Relaxed crystal structures

EuBeSiO4 (P63), relaxed in r2SCAN+rVV10:
{"group": "P6_3", "cell": {"a": 4.796, "c": 8.316}, "sites": [["Eu", "2a", 0, 0, 0], ["Si", "2b", "1/3", "2/3", 0.292], ["Be", "2b", "1/3", "2/3", 0.6822], ["O", "2b", "1/3", "2/3", 0.487], ["O", "6c", 0.3523, 0.3529, 0.2355]]}
